Relaxed surfaces of Hf2CoIn (Fm-3m)

Miller indices refer to the conventional cell with roughly a = 6.6 Å. A slab's termination, or an adsorbate's site, needn't be the most stable one. Unless it was free, the lattice is the bulk crystal's, which may come from another functional.

A (111) slab (4 Co, 8 Hf and 4 In atoms, net moment 0.9 μB), relaxed in r2SCAN+rVV10 with the first 6 atoms held:
16
Lattice="4.7247 0 0 -2.3624 4.0917 0 0 0 29.4268" pbc="T T F"
Hf 0 2.728 12.313
In 0 0 13.272
Hf 2.362 1.364 14.231
Co 0 2.728 15.196
Hf 0 0 16.161
In 2.362 1.364 17.12
In 0 2.728 7.919
Co 0 0 8.183
Hf 2.362 1.364 8.869
Hf 0 0 10.43
Co 2.362 1.364 11.56
Hf 0 2.728 18.291
Co 0 0 18.848
Hf 2.362 1.364 19.999
Hf 0 0 21.395
In 0 2.728 21.477

A (331) slab (16 Co, 32 Hf and 16 In atoms, net moment 1.2 μB), relaxed in r2SCAN+rVV10 with the first 22 atoms held:
64
Lattice="9.4494 0 0 2.3624 10.2827 0 0 0 27.2496" pbc="T T F"
Hf 2.362 2.698 11.713
Hf 7.087 2.698 11.713
Co 4.725 1.071 12.094
Co 9.449 1.071 12.094
Hf 4.725 9.727 12.474
Hf 9.449 9.727 12.474
In 2.362 8.105 12.859
In 7.087 8.105 12.859
Hf 4.725 6.482 13.244
Hf 9.449 6.482 13.244
Co 2.362 4.855 13.625
Co 7.087 4.855 13.625
Hf 4.725 3.229 14.006
Hf 9.449 3.229 14.006
In 2.362 1.606 14.39
In 7.087 1.606 14.39
Hf 2.362 10.267 14.775
Hf 7.087 10.267 14.775
Co 4.725 8.64 15.156
Co 9.449 8.64 15.156
Hf 2.362 7.013 15.537
Hf 7.087 7.013 15.537
In 2.364 5.718 7.418
In 7.082 7.219 7.863
Co 2.37 10.074 8.127
Hf 4.109 8.031 8.364
Hf 10.059 8.046 8.36
Hf 5.017 5.211 8.603
Hf 9.163 5.216 8.597
In 2.422 0.572 9.216
In 7.034 0.622 9.153
Co 2.352 3.771 9.377
Co 7.098 3.775 9.449
Hf 4.702 2.24 9.547
Hf 9.476 2.217 9.479
Hf 7.117 9.26 10.133
Hf 2.348 9.417 10.35
Hf 2.354 6.183 10.499
Co 4.827 7.581 10.779
Co 9.349 7.58 10.779
Hf 7.092 5.973 10.9
In 4.627 4.433 11.366
In 9.541 4.41 11.351
In 4.822 5.278 15.884
In 9.358 5.301 15.899
Hf 2.357 3.738 16.35
Co 4.622 2.13 16.47
Co 9.549 2.13 16.471
Hf 7.095 3.527 16.751
Hf 7.102 0.294 16.899
Hf 2.333 0.45 17.117
Hf 4.748 7.471 17.702
Co 2.351 5.936 17.801
Hf 9.423 7.493 17.77
Co 7.097 5.94 17.873
In 7.028 9.139 18.034
In 2.415 9.089 18.096
Hf 4.433 4.5 18.646
Hf 9.736 4.495 18.653
Hf 5.341 1.68 18.885
Hf 8.839 1.665 18.89
Co 9.442 9.919 19.123
In 2.367 2.492 19.386
In 7.085 3.993 19.832

A (110) slab (10 Co, 20 Hf and 10 In atoms), relaxed in r2SCAN+rVV10 with the first 8 atoms held:
40
Lattice="8.1651 0 0 -2.7339 7.7133 0 0 0 24.4494" pbc="T T F"
Co 4.083 0 12.225
Hf 6.8 0.963 12.225
In 1.358 1.928 12.225
Hf 4.081 2.894 12.225
Co -1.367 3.857 12.225
Hf 1.35 4.82 12.225
In 4.073 5.785 12.225
Hf -1.369 6.75 12.225
In 1.358 1.928 6.918
In 4.073 5.785 6.918
Hf 6.8 0.961 7.562
Hf 4.081 2.895 7.562
Hf 1.351 4.818 7.562
Hf -1.369 6.752 7.562
Co 4.083 0 7.904
Co -1.367 3.857 7.904
Co 0 0 9.83
Hf 2.667 0.999 9.772
Hf 0.048 2.858 9.772
Co 2.716 3.857 9.83
Hf 5.383 4.855 9.772
Hf 2.764 6.714 9.772
In 5.44 1.928 9.916
In -0.009 5.785 9.916
In 5.44 1.928 14.533
In -0.009 5.785 14.533
Co 0 0 14.619
Co 2.716 3.857 14.619
Hf 2.667 0.999 14.678
Hf 0.048 2.858 14.678
Hf 5.383 4.855 14.678
Hf 2.764 6.714 14.678
Co 4.083 0 16.545
Co -1.367 3.857 16.545
Hf 6.8 0.961 16.887
Hf 4.081 2.895 16.887
Hf 1.351 4.818 16.887
Hf -1.369 6.752 16.887
In 1.358 1.928 17.531
In 4.073 5.785 17.531

A (210) slab (14 Co, 28 Hf and 14 In atoms), relaxed in r2SCAN+rVV10 with the first 20 atoms held:
56
Lattice="8.1651 0 0 2.7339 12.1978 0 0 0 25.4585" pbc="T T F"
Co 4.083 1.83 11.235
In 2.725 4.88 11.235
Co 9.532 7.929 11.235
In 8.174 10.978 11.235
Hf 1.365 2.439 11.982
Hf 8.167 5.49 11.983
Hf 6.815 8.538 11.982
Hf 5.451 11.589 11.983
Co 0 0 12.729
In 6.807 3.049 12.729
Co 5.45 6.099 12.729
In 4.092 9.148 12.729
Hf 5.448 0.609 13.475
Hf 4.084 3.66 13.477
Hf 2.732 6.708 13.475
Hf 9.534 9.759 13.477
In 2.725 1.219 14.223
Co 1.367 4.269 14.223
In 8.174 7.318 14.223
Co 6.817 10.368 14.223
In 4.801 3.379 7.353
In 10.251 9.478 7.353
Hf 7.462 2.105 8.064
Hf 4.747 8.204 8.064
Co 4.129 5.532 8.779
Co 9.578 11.631 8.779
In 1.553 0.045 8.995
Hf 4.594 0.633 8.988
In 7.003 6.144 8.995
Hf 1.878 6.732 8.988
Hf 2.45 2.976 9.1
Hf 7.899 9.075 9.1
Co 8.232 3.532 10.032
Co 5.517 9.631 10.032
Hf 5.462 3.906 10.258
Hf 2.747 10.005 10.258
Hf 7.147 1.051 10.656
Hf 4.431 7.15 10.656
Hf 6.468 5.048 14.803
Hf 3.752 11.147 14.803
Hf 8.152 2.193 15.201
Hf 5.437 8.292 15.201
Co 5.382 2.567 15.426
Co 2.667 8.666 15.426
Hf 3 3.122 16.359
Hf 8.449 9.221 16.359
Hf 9.021 5.466 16.471
In 3.896 6.054 16.464
Hf 6.305 11.565 16.471
In 9.346 12.152 16.464
Co 1.321 0.566 16.679
Co 6.77 6.665 16.679
Hf 6.152 3.994 17.395
Hf 3.437 10.093 17.395
In 0.648 2.72 18.106
In 6.098 8.819 18.106
